Relaxed surfaces of KAu2Ag3 (P6/mmm)

Miller indices refer to the conventional cell with roughly a = 5.7 Å, c = 4.5 Å. A slab's termination, or an adsorbate's site, needn't be the most stable one. Unless it was free, the lattice is the bulk crystal's, which may come from another functional.

A (10-10) slab (18 Ag, 12 Au and 6 K atoms), relaxed in r2SCAN:
36
Lattice="7.3268 0 0 1.7854 7.1059 0 0 0 30.5708" pbc="T T F"
K 0.003 0.006 7.869
Ag 3.656 0.02 7.975
Au 6.745 5.22 9.504
Au 2.355 1.861 9.6
Ag 4.884 0.838 10.299
Ag 7.129 2.63 10.299
Ag 1.957 4.485 10.31
Ag 4.246 6.234 10.299
Au 4.536 3.535 10.845
Au 0.024 0.015 11.252
K 6.792 5.282 12.745
K 2.322 1.819 12.85
Ag 5.857 1.842 12.777
Ag 3.254 5.259 12.781
Au 9.077 7.077 14.336
Au 4.594 3.583 14.568
Ag 4.802 0.888 15.285
Ag 7.125 2.607 15.272
Ag 2.032 4.441 15.285
Ag 4.266 6.276 15.298
Au 6.796 5.3 16.003
Au 2.313 1.805 16.235
K 9.068 7.063 17.721
K 4.598 3.6 17.826
Ag 8.136 3.623 17.79
Ag 5.533 7.04 17.793
Au 2.254 1.761 19.319
Au 6.855 5.347 19.726
Ag 4.721 0.938 20.272
Ag 7.145 2.648 20.271
Ag 2.107 4.397 20.261
Ag 4.261 6.252 20.271
Au 9.035 7.021 20.971
Au 4.645 3.662 21.066
Ag 5.949 1.756 22.596
K 2.275 1.77 22.702

A (10-10) slab (9 Ag, 6 Au and 3 K atoms), relaxed in r2SCAN with the first 6 atoms held:
18
Lattice="4.5056 0 0 0 5.7777 0 0 0 28.9029" pbc="T T F"
Ag 2.253 0 12.784
K 0 2.889 12.784
Au 0 0 14.451
Ag 2.253 1.444 15.285
Ag 2.253 4.333 15.285
Au 0 2.889 16.119
K 0 0 7.626
Ag 2.253 2.889 7.84
Au 0 2.889 9.456
Ag 2.253 1.435 10.273
Ag 2.253 4.343 10.273
Au 0 0 11.045
K 0 0 17.755
Ag 2.253 2.889 17.816
Au 0 2.889 19.566
Ag 2.253 1.443 20.31
Ag 2.253 4.334 20.31
Au 0 0 20.847

A (20-21) slab (30 Ag, 20 Au and 10 K atoms), relaxed in r2SCAN:
60
Lattice="10.7043 0 0 -3.1185 11.1266 0 0 0 26.4962" pbc="T T F"
K 7.371 11.059 7.623
Au 3.688 4.004 8.732
Au 2.118 9.614 8.691
Ag 1.061 3.241 8.906
Ag 6.409 3.262 8.934
Ag 5.599 6.098 8.936
Ag -0.52 8.903 8.914
Ag 7.171 0.543 8.961
Ag 4.835 8.814 8.965
Au 9.058 2.549 9.258
Au 7.493 8.087 9.259
K 2.067 6.581 9.626
K 3.766 1.045 9.852
Au 7.643 5.136 10.605
Au 6.022 10.688 10.712
Ag 0.344 1.585 11.034
Ag -0.438 4.375 11.029
Ag -1.228 7.155 11.026
Ag -2.011 9.944 11.03
Ag 4.986 4.402 11.146
Ag 3.373 9.935 11.133
Au 2.24 3.656 11.421
Au 0.67 9.159 11.455
K 7.585 2.148 12.156
K 6.019 7.664 12.161
Au 2.246 0.619 12.817
Au 0.713 6.209 12.751
Ag 4.118 2.658 13.234
Ag 3.35 5.439 13.248
Ag 8.703 5.439 13.248
Ag 1.791 11.003 13.248
Ag 7.143 11.003 13.248
Ag 2.583 8.22 13.262
Au 5.988 4.67 13.745
Au 4.455 10.259 13.679
K 0.682 3.215 14.336
K -0.885 8.73 14.341
Au 6.03 1.719 15.041
Au 4.461 7.223 15.075
Ag 3.328 0.943 15.363
Ag 1.715 6.476 15.35
Ag 8.712 0.934 15.467
Ag 7.929 3.723 15.47
Ag 7.139 6.503 15.467
Ag 6.357 9.293 15.462
Au 0.679 0.191 15.784
Au -0.942 5.742 15.891
K 2.935 9.833 16.644
K 4.634 4.297 16.87
Au 9.912 2.791 17.237
Au 8.348 8.329 17.238
Ag 1.866 2.065 17.531
Ag -0.47 10.335 17.535
Ag 7.221 1.976 17.582
Ag 1.102 4.78 17.56
Ag 0.292 7.617 17.562
Ag 5.64 7.637 17.591
Au 4.582 1.264 17.805
Au 3.013 6.875 17.764
K 6.916 10.946 18.873

A (11-21) slab (30 Ag, 20 Au and 10 K atoms), relaxed in r2SCAN:
60
Lattice="7.3268 0 0 -0.9853 14.6204 0 0 0 27.7194" pbc="T T F"
Ag -0.737 14.395 8.132
K 5.044 2.258 8.587
K 4.462 9.399 8.603
Ag 1.272 2.186 9.015
Ag 4.291 13.191 9.03
Au 0.004 4.797 9.089
Ag 4.784 5.82 9.071
Au 2.097 6.97 9.072
Ag 0.854 9.41 9.083
Au -0.625 11.82 9.078
Au 1.8 14.473 9.122
Ag 2.014 11.816 10.114
Ag 2.556 4.451 10.157
Au 2.836 1.978 11.389
Ag 0.27 3.204 11.425
Au 5.036 4.356 11.428
Ag 3.656 6.842 11.433
Au 2.365 9.338 11.413
Au 4.518 11.604 11.36
K -0.023 6.882 11.492
Ag -0.231 10.47 11.455
K -0.492 14.137 11.451
Ag 3.214 14.12 11.46
Ag 5.334 1.873 12.619
Ag 4.827 9.171 12.654
Au 0.535 1.852 13.84
Ag 3.028 0.595 13.855
K 2.771 4.259 13.86
Ag 6.434 4.259 13.86
Au 5.006 6.667 13.879
Ag 2.513 7.924 13.864
Au -0.002 9.143 13.865
K 2.278 11.57 13.86
Ag 5.941 11.57 13.86
Au 4.558 13.996 13.854
Ag 0.207 6.646 15.101
Ag -0.271 13.968 15.065
K 5.565 1.637 16.227
Ag 1.885 1.677 16.287
Au 0.506 4.163 16.291
Ag 5.272 5.315 16.295
Au 2.706 6.541 16.33
Ag 1.342 9.019 16.26
K 5.049 9.002 16.268
Ag 4.787 12.669 16.264
Au 2.191 13.801 16.307
Au 0.038 11.535 16.359
Ag 2.985 4.068 17.563
Ag 2.542 11.323 17.605
Au 3.444 1.548 18.648
Ag 0.757 2.699 18.649
Au 5.537 3.722 18.631
Au 2.756 8.666 18.597
Au 5.181 11.319 18.642
Ag 3.702 13.729 18.637
Ag 4.27 6.332 18.704
Ag 0.265 9.949 18.689
K 0.497 6.26 19.132
K 0.094 13.74 19.116
Ag 5.293 8.744 19.587

A (11-20) slab (15 Ag, 10 Au and 5 K atoms), relaxed in r2SCAN:
30
Lattice="4.5056 0 0 0 10.0072 0 0 0 30.0041" pbc="T T F"
Ag 2.253 7.41 7.874
K 0 0.069 8.995
Au 0 6.609 9.233
Ag 2.253 4.96 9.262
Au 0 3.464 9.467
Ag 2.253 2.476 10.654
Ag 2.253 7.513 10.661
Au 0 8.366 12.046
Ag 2.253 0 12.073
Au 0 1.629 12.061
K 0 5.023 12.185
Ag 2.253 7.539 13.549
Ag 2.253 2.47 13.557
K 0 0.004 15.002
Au 0 3.331 15.002
Ag 2.253 5.007 15.002
Au 0 6.693 15.002
Ag 2.253 2.47 16.448
Ag 2.253 7.539 16.455
K 0 5.023 17.819
Ag 2.253 0 17.931
Au 0 1.629 17.943
Au 0 8.366 17.958
Ag 2.253 2.476 19.35
Ag 2.253 7.513 19.343
Au 0 3.464 20.537
Ag 2.253 4.96 20.742
Au 0 6.609 20.771
K 0 0.069 21.01
Ag 2.253 7.41 22.13

A (30-31) slab (42 Ag, 28 Au and 14 K atoms), relaxed in r2SCAN:
84
Lattice="11.5553 0 0 2.8888 14.4131 0 0 0 26.509" pbc="T T F"
Ag 2.895 1.894 7.905
K 5.814 4.111 8.372
K 11.508 4.106 8.363
Ag 7.204 11.347 8.642
Ag 10.136 11.329 8.626
Ag 12.974 11.332 8.62
Ag 4.354 11.37 8.646
Au 8.668 8.947 8.766
Au 2.904 8.972 8.769
Au 5.796 13.679 8.759
Au 11.557 13.648 8.915
Ag 2.901 6.332 9.335
Ag 8.668 6.304 9.362
K 11.567 8.404 9.939
Au 2.875 3.664 10.015
K 5.779 8.413 9.958
Au 2.839 13.315 9.991
Au 8.696 13.314 9.986
Ag 7.252 1.261 10.133
Ag 10.077 1.269 10.129
Ag 1.422 1.24 10.15
Ag 4.355 1.255 10.163
Au 8.659 3.629 10.153
Ag 2.886 10.666 10.983
Ag 8.666 10.67 10.98
Ag 1.455 5.446 11.64
Ag 4.325 5.439 11.642
Au 5.796 3.072 11.68
Au 11.554 3.075 11.666
Ag 7.206 5.486 11.656
Ag 10.132 5.482 11.652
Au 2.888 7.885 11.685
Au 8.675 7.904 11.661
K 5.775 12.666 11.738
K 11.548 12.632 11.803
Ag 5.768 0.331 12.471
Ag 11.563 0.337 12.466
Au 5.75 7.311 13.118
Au 11.59 7.326 13.105
Ag 7.21 9.685 13.241
K 2.889 2.488 13.254
K 8.666 2.488 13.254
Ag 4.333 9.695 13.254
Ag 10.111 9.695 13.254
Ag 13.012 9.704 13.268
Au 2.916 12.078 13.391
Au 8.632 12.064 13.404
Ag 5.77 4.639 14.043
Ag 11.565 4.645 14.038
K 8.674 6.757 14.706
Au 5.779 1.901 14.843
Au 11.537 1.905 14.829
K 2.892 6.723 14.771
Au 5.778 11.504 14.824
Au 11.546 11.486 14.848
Ag 7.211 13.944 14.869
Ag 10.089 13.908 14.857
Ag 13.015 13.904 14.853
Ag 4.341 13.95 14.867
Ag 5.781 8.724 15.526
Ag 11.555 8.72 15.529
Ag 1.422 3.721 16.346
Au 8.674 1.347 16.356
Ag 4.356 3.737 16.359
Ag 7.256 3.708 16.38
Ag 10.081 3.716 16.376
Au 2.903 1.312 16.494
Au 5.828 6.075 16.518
Au 11.526 6.076 16.523
K 2.887 10.977 16.551
K 8.655 10.985 16.57
Ag 11.554 13.085 17.147
Ag 5.766 13.057 17.174
Au 8.665 5.742 17.594
Au 5.763 10.418 17.74
Au 11.553 10.442 17.743
Au 2.871 5.711 17.75
Ag 4.313 8.02 17.863
Ag 13.018 8.043 17.867
Ag 7.247 8.058 17.888
Ag 10.086 8.06 17.883
K 5.825 0.871 18.146
K 11.519 0.865 18.137
Ag 2.882 3.082 18.604

A (21-31) slab (36 Ag, 24 Au and 12 K atoms), relaxed in r2SCAN:
72
Lattice="10.7043 0 0 -4.4673 13.956 0 0 0 26.0228" pbc="T T F"
Ag 6.55 11.655 7.855
Au 4.46 13.402 8.315
K 5.133 3.564 8.394
Au 6.751 6.499 8.399
K 2.883 10.495 8.388
Ag 6.336 0.109 8.688
Ag -1.256 7.123 8.749
Ag 4.115 7.075 8.699
Ag 0.998 0.217 8.759
Au 3.663 0.625 9.304
Au 1.419 7.554 9.285
Ag 1.823 2.692 9.628
Ag -0.365 9.637 9.602
Au -2.107 11.825 9.672
Au 0.074 4.925 9.809
K 9.098 2.079 10.155
K 6.927 9.009 10.268
Ag 2.748 5.318 10.392
Ag 0.494 12.316 10.405
Ag 8.127 5.393 10.504
Ag 5.897 12.309 10.469
Au 3.157 12.982 10.931
Au 5.392 6.031 10.971
Ag 5.678 1.074 11.229
Ag 3.422 8.05 11.233
Au 3.753 3.077 11.641
Au 1.528 10.065 11.644
Ag 1.043 3.717 12.141
Ag 6.425 3.709 12.088
Ag -1.186 10.721 12.118
Ag 4.198 10.678 12.087
K 2.207 0.158 12.162
K -0.039 7.148 12.182
Au 9.069 4.214 12.863
Au 6.844 11.202 12.86
Ag 5.036 13.329 12.96
Ag 7.227 6.305 13.062
Au 7.662 1.465 13.16
Au 5.419 8.432 13.163
K 1.598 12.486 13.84
Ag -0.398 1.969 13.934
Ag 4.983 1.961 13.881
K 3.82 5.52 13.861
Ag 2.745 8.914 13.905
Ag -2.639 8.956 13.936
Au 2.273 2.601 14.382
Au 0.032 9.57 14.379
Ag 0.348 4.604 14.794
Ag -1.863 11.584 14.789
Au -1.597 6.653 15.091
Au -3.832 13.603 15.052
Ag 8.604 0.286 15.519
Ag 3.278 0.36 15.63
Ag 1.065 7.318 15.618
Ag 6.367 7.325 15.554
K 5.337 10.625 15.754
K 7.633 3.6 15.867
Au 5.953 0.753 16.213
Ag 4.203 2.986 16.395
Au 3.666 7.81 16.35
Ag 1.924 9.998 16.42
Au 2.364 5.053 16.718
Au 0.14 12.081 16.738
Ag 5.029 5.461 17.264
Ag -0.309 5.569 17.335
Ag 2.816 12.512 17.274
Ag -2.555 12.56 17.324
K 0.893 2.114 17.629
K -1.324 9.139 17.635
Au 5.513 13.136 17.624
Au 7.803 6.232 17.708
Ag 5.714 7.98 18.168

A (21-30) slab (36 Ag, 24 Au and 12 K atoms), relaxed in r2SCAN:
72
Lattice="9.0111 0 0 0 15.2862 0 0 0 26.9071" pbc="T T F"
K 0.007 5.306 7.793
Ag 2.272 13.287 7.885
Ag 2.295 0.635 8.715
Au 9 2.064 8.732
Ag 6.722 0.579 8.784
Au 4.52 2.176 8.77
Ag 2.265 8.101 8.787
Ag 6.744 8.054 8.776
Au 8.995 14.36 9.064
Au 4.525 14.3 9.168
K 8.957 10.956 9.318
K 4.511 10.881 9.477
Ag 6.795 3.283 9.745
Ag 2.22 3.257 9.765
Au 4.503 7.474 10.262
Au 0.001 7.708 10.292
Ag 2.217 13.61 10.608
Ag 6.795 13.685 10.598
Ag 2.177 5.975 10.656
Ag 6.834 5.976 10.672
Au 4.506 4.461 10.767
Au 0.001 4.305 11.083
Ag 2.318 8.729 11.515
Ag 6.691 8.738 11.5
K 9.001 1.033 11.696
K 4.514 1.139 11.703
Au 9.004 13.013 12.136
Au 4.514 13.112 12.088
Ag 6.722 11.457 12.441
Ag 2.29 11.45 12.45
Ag 2.362 3.831 12.578
Ag 6.65 3.824 12.571
Au -0.001 9.86 12.561
Au 4.507 9.802 12.844
K 4.507 6.503 13.44
Ag 2.253 14.21 13.429
K 0.001 6.6 13.468
Ag 6.759 14.179 13.478
Au 0.001 3.301 14.063
Au 4.505 3.243 14.346
Ag 2.144 9.278 14.336
Ag 6.867 9.272 14.329
Ag 2.216 1.645 14.466
Ag 6.796 1.653 14.457
Au 4.498 0.089 14.771
Au 0.009 15.277 14.819
K 0.008 11.964 15.204
K 4.496 12.07 15.211
Ag 2.186 4.364 15.407
Ag 6.824 4.374 15.392
Au 4.507 8.797 15.824
Au 0 8.642 16.14
Ag 2.329 7.126 16.235
Ag 6.682 7.127 16.251
Ag 2.289 14.704 16.309
Ag 6.723 14.779 16.299
Au 4.506 5.395 16.615
Au 9.009 5.629 16.645
Ag 6.725 9.845 17.142
Ag 2.289 9.82 17.162
K 0.005 2.222 17.43
K 4.451 2.146 17.589
Au 0.019 14.089 17.739
Au 4.489 14.028 17.843
Ag 2.239 5.049 18.131
Ag 6.77 5.002 18.12
Au 0.014 10.927 18.137
Ag 2.216 12.523 18.123
Au 4.495 11.039 18.175
Ag 6.801 12.467 18.192
Ag 6.778 15.102 19.022
K 4.513 7.797 19.114
